Relaxed structures: Ti4SiBi2

The outermost plane of Ti on both faces of a (101) film of Ti4SiBi2 was replaced by Sc, Zr or Hf. The film has 28 atoms in its cell. They relaxed, at the in-plane lattice that an earlier step gave it.

A (101) film of Ti4SiBi2, about 9 Å thick (on the ordered crystal's own axes), relaxed in PBEsol:
28
Lattice="7.7369 -0.0002 0 -0.7739 7.6981 0 0 0 21.1187" pbc="T T F"
Bi 4.793 4.757 6.689
Ti 1.212 1.69 6.837
Si 6.607 0.994 7.177
Ti 7.025 6.482 7.326
Ti 4.265 2.074 7.511
Bi 2.026 7.23 7.469
Ti 6.956 3.399 8.062
Ti 4.595 7.006 8.645
Bi 1.908 3.422 8.928
Ti 0.426 0.779 9.278
Si 5.815 1.697 9.478
Ti 4.645 3.972 9.625
Ti 3.423 1.169 10.11
Bi 6.944 5.749 10.072
Ti 7.408 3.03 11.009
Bi 3.114 6.147 11.047
Ti 6.187 0.226 11.494
Si 5.017 2.502 11.641
Ti 2.669 3.42 11.841
Bi 1.186 0.777 12.191
Ti 5.463 4.891 12.474
Ti 3.876 0.8 13.056
Ti 6.567 2.125 13.608
Bi 0.294 4.667 13.65
Ti 3.032 5.415 13.793
Si 4.224 3.205 13.942
Ti 1.883 2.509 14.281
Bi 5.264 7.139 14.43

A (101) film of Ti4SiBi2, about 9 Å thick (on the ordered crystal's own axes), relaxed in r2SCAN:
28
Lattice="7.7369 -0.0002 0 -0.7739 7.6981 0 0 0 21.1187" pbc="T T F"
Bi 4.808 4.746 6.608
Ti 1.183 1.728 6.773
Si 6.598 1.005 7.161
Ti 7.009 6.481 7.276
Bi 2.008 7.258 7.368
Ti 4.257 2.078 7.483
Ti 6.943 3.409 8.044
Ti 4.558 7.012 8.602
Bi 1.903 3.414 8.903
Ti 0.423 0.779 9.259
Si 5.811 1.696 9.472
Ti 4.64 3.974 9.616
Bi 6.926 5.755 10.042
Ti 3.421 1.169 10.112
Ti 7.41 3.029 11.007
Bi 3.131 6.142 11.077
Ti 6.191 0.225 11.503
Si 5.021 2.503 11.647
Ti 2.671 3.42 11.859
Bi 1.192 0.785 12.215
Ti 5.5 4.885 12.517
Ti 3.888 0.79 13.075
Ti 6.575 2.12 13.635
Bi 0.313 4.639 13.75
Ti 3.049 5.416 13.842
Si 4.233 3.194 13.958
Ti 1.912 2.471 14.346
Bi 5.249 7.151 14.51

A (101) film of Ti4SiBi2, about 9 Å thick (on the ordered crystal's own axes), with Sc for the outermost Ti, spin-polarized, relaxed in PBEsol:
28
Lattice="7.7369 -0.0002 0 -0.7739 7.6981 0 0 0 20.7418" pbc="T T F"
Sc 1.265 1.886 6.327
Bi 4.761 4.781 6.503
Si 6.643 1.022 6.994
Ti 7.028 6.476 7.116
Ti 4.3 2.101 7.321
Bi 1.993 7.303 7.303
Ti 6.944 3.461 7.881
Ti 4.615 7.026 8.452
Bi 1.902 3.399 8.752
Ti 0.437 0.763 9.118
Si 5.832 1.712 9.284
Ti 4.629 3.969 9.446
Ti 3.442 1.154 9.919
Bi 6.942 5.752 9.882
Ti 7.39 3.045 10.823
Bi 3.116 6.145 10.859
Ti 6.202 0.23 11.296
Si 5 2.487 11.458
Ti 2.658 3.436 11.624
Bi 1.193 0.8 11.99
Ti 5.442 4.87 12.29
Ti 3.888 0.738 12.861
Ti 6.531 2.098 13.421
Bi 0.328 4.594 13.439
Ti 3.03 5.421 13.626
Si 4.188 3.177 13.748
Bi 5.296 7.116 14.239
Sc 1.83 2.313 14.415

A (101) film of Ti4SiBi2, about 9 Å thick (on the ordered crystal's own axes), with Sc for the outermost Ti, spin-polarized, relaxed in r2SCAN (doubtful):
28
Lattice="7.7369 -0.0002 0 -0.7739 7.6981 0 0 0 20.7418" pbc="T T F"
Sc 1.282 1.894 6.262
Bi 4.766 4.735 6.353
Si 6.63 1.042 6.944
Ti 6.989 6.444 7.033
Bi 1.999 7.258 7.181
Ti 4.246 2.078 7.33
Ti 6.954 3.499 7.811
Ti 4.611 6.995 8.403
Bi 1.903 3.378 8.744
Ti 0.502 0.744 9.058
Si 5.857 1.71 9.266
Ti 4.636 3.966 9.414
Ti 3.462 1.111 9.905
Bi 6.943 5.756 9.88
Ti 7.369 3.088 10.837
Bi 3.115 6.141 10.862
Ti 6.196 0.232 11.328
Si 4.974 2.489 11.476
Ti 2.593 3.455 11.684
Bi 1.191 0.821 11.998
Ti 5.447 4.902 12.338
Ti 3.878 0.7 12.931
Ti 6.585 2.121 13.411
Bi 0.322 4.639 13.561
Ti 3.069 5.452 13.709
Si 4.202 3.157 13.798
Bi 5.291 7.162 14.389
Sc 1.813 2.304 14.48

A (101) film of Ti4SiBi2, about 9 Å thick (on the ordered crystal's own axes), with Zr for the outermost Ti, relaxed in PBEsol:
28
Lattice="7.7369 -0.0002 0 -0.7739 7.6981 0 0 0 20.7418" pbc="T T F"
Zr 1.256 1.867 6.432
Bi 4.766 4.749 6.5
Si 6.617 0.996 6.964
Ti 7.014 6.465 7.125
Ti 4.264 2.069 7.326
Bi 1.991 7.237 7.298
Ti 6.953 3.411 7.884
Ti 4.599 7.016 8.441
Bi 1.899 3.443 8.79
Ti 0.423 0.78 9.074
Si 5.82 1.7 9.288
Ti 4.639 3.976 9.439
Ti 3.424 1.171 9.909
Bi 6.929 5.749 9.879
Ti 7.408 3.027 10.833
Bi 3.129 6.148 10.863
Ti 6.192 0.223 11.303
Si 5.011 2.499 11.454
Ti 2.671 3.418 11.668
Bi 1.196 0.756 11.952
Ti 5.459 4.881 12.3
Ti 3.878 0.787 12.858
Ti 6.567 2.13 13.416
Bi 0.33 4.66 13.443
Ti 3.044 5.431 13.617
Si 4.215 3.203 13.778
Bi 5.291 7.148 14.241
Zr 1.839 2.331 14.31

A (101) film of Ti4SiBi2, about 9 Å thick (on the ordered crystal's own axes), with Zr for the outermost Ti, relaxed in r2SCAN:
28
Lattice="7.7369 -0.0002 0 -0.7739 7.6981 0 0 0 20.7418" pbc="T T F"
Zr 1.227 1.901 6.361
Bi 4.772 4.742 6.423
Si 6.609 1.007 6.949
Ti 7.002 6.464 7.075
Bi 1.977 7.265 7.204
Ti 4.256 2.077 7.297
Ti 6.936 3.428 7.867
Ti 4.567 7.021 8.402
Bi 1.893 3.431 8.762
Ti 0.422 0.78 9.06
Si 5.815 1.699 9.279
Ti 4.634 3.977 9.435
Ti 3.422 1.169 9.915
Bi 6.916 5.756 9.85
Ti 7.409 3.029 10.827
Bi 3.142 6.141 10.891
Ti 6.198 0.221 11.307
Si 5.017 2.5 11.463
Ti 2.672 3.419 11.682
Bi 1.202 0.768 11.979
Ti 5.491 4.876 12.34
Ti 3.896 0.771 12.875
Ti 6.575 2.121 13.445
Bi 0.344 4.632 13.538
Ti 3.055 5.432 13.667
Si 4.223 3.192 13.793
Bi 5.286 7.155 14.319
Zr 1.867 2.298 14.381

A (101) film of Ti4SiBi2, about 9 Å thick (on the ordered crystal's own axes), with Hf for the outermost Ti, relaxed in PBEsol:
28
Lattice="7.7369 -0.0002 0 -0.7739 7.6981 0 0 0 20.7418" pbc="T T F"
Hf 1.252 1.813 6.485
Bi 4.76 4.754 6.507
Si 6.599 0.994 6.962
Ti 7.014 6.47 7.113
Ti 4.251 2.07 7.322
Bi 2.005 7.209 7.295
Ti 6.947 3.41 7.872
Ti 4.601 7.012 8.451
Bi 1.899 3.446 8.789
Ti 0.418 0.78 9.073
Si 5.814 1.701 9.286
Ti 4.638 3.976 9.443
Ti 3.42 1.17 9.917
Bi 6.936 5.748 9.874
Ti 7.411 3.029 10.825
Bi 3.121 6.149 10.868
Ti 6.193 0.223 11.299
Si 5.018 2.498 11.456
Ti 2.677 3.419 11.669
Bi 1.195 0.753 11.953
Ti 5.456 4.885 12.291
Ti 3.884 0.788 12.87
Ti 6.58 2.129 13.42
Bi 0.316 4.688 13.447
Ti 3.044 5.427 13.629
Si 4.232 3.205 13.78
Bi 5.298 7.143 14.234
Hf 1.843 2.386 14.257

A (101) film of Ti4SiBi2, about 9 Å thick (on the ordered crystal's own axes), with Hf for the outermost Ti, relaxed in r2SCAN:
28
Lattice="7.7369 -0.0002 0 -0.7739 7.6981 0 0 0 20.7418" pbc="T T F"
Hf 1.222 1.842 6.424
Bi 4.775 4.746 6.428
Si 6.594 1.003 6.946
Ti 7.007 6.469 7.068
Bi 1.994 7.239 7.195
Ti 4.245 2.078 7.292
Ti 6.931 3.424 7.856
Ti 4.571 7.016 8.409
Bi 1.895 3.435 8.756
Ti 0.417 0.781 9.062
Si 5.808 1.699 9.278
Ti 4.634 3.978 9.437
Bi 6.924 5.753 9.85
Ti 3.417 1.172 9.92
Ti 7.414 3.027 10.822
Bi 3.133 6.143 10.892
Ti 6.198 0.221 11.305
Si 5.024 2.5 11.463
Ti 2.678 3.418 11.68
Bi 1.2 0.764 11.986
Ti 5.487 4.881 12.333
Ti 3.9 0.774 12.886
Ti 6.587 2.121 13.45
Bi 0.327 4.658 13.547
Ti 3.051 5.428 13.673
Si 4.237 3.196 13.796
Hf 1.873 2.357 14.318
Bi 5.283 7.151 14.314
